Relaxed crystal structures

MgZn2S3 (Cc), relaxed in r2SCAN:
{"group": "Cc", "cell": {"a": 6.706, "b": 11.643, "c": 6.7, "beta": 109.33}, "sites": [["Zn", "4a", 0, 0.0828, 0], ["Zn", "4a", 0.9984, 0.2475, 0.4999], ["Mg", "4a", 0.998, 0.4143, 0.9998], ["S", "4a", 0.3836, 0.4175, 0.1291], ["S", "4a", 0.3695, 0.2566, 0.6285], ["S", "4a", 0.3684, 0.0886, 0.1165]]}

Mg2CdZnSe4 (I-42m), relaxed in r2SCAN:
{"group": "I-42m", "cell": {"a": 5.938, "c": 11.74}, "sites": [["Mg", "4d", 0, 0.5, 0.25], ["Cd", "2a", 0, 0, 0], ["Zn", "2b", 0, 0, 0.5], ["Se", "8i", 0.2361, 0.2361, 0.3752]]}

Mg2CdZnSe4 (Pmn21), relaxed in r2SCAN:
{"group": "Pmn2_1", "cell": {"a": 8.398, "b": 7.231, "c": 6.824}, "sites": [["Mg", "4b", 0.2511, 0.3316, 0], ["Cd", "2a", 0, 0.8375, -0.0001], ["Zn", "2a", 0, 0.1698, 0.5007], ["Se", "4b", 0.2374, 0.3326, 0.3768], ["Se", "2a", 0, 0.1796, 0.8614], ["Se", "2a", 0, 0.8462, 0.3899]]}
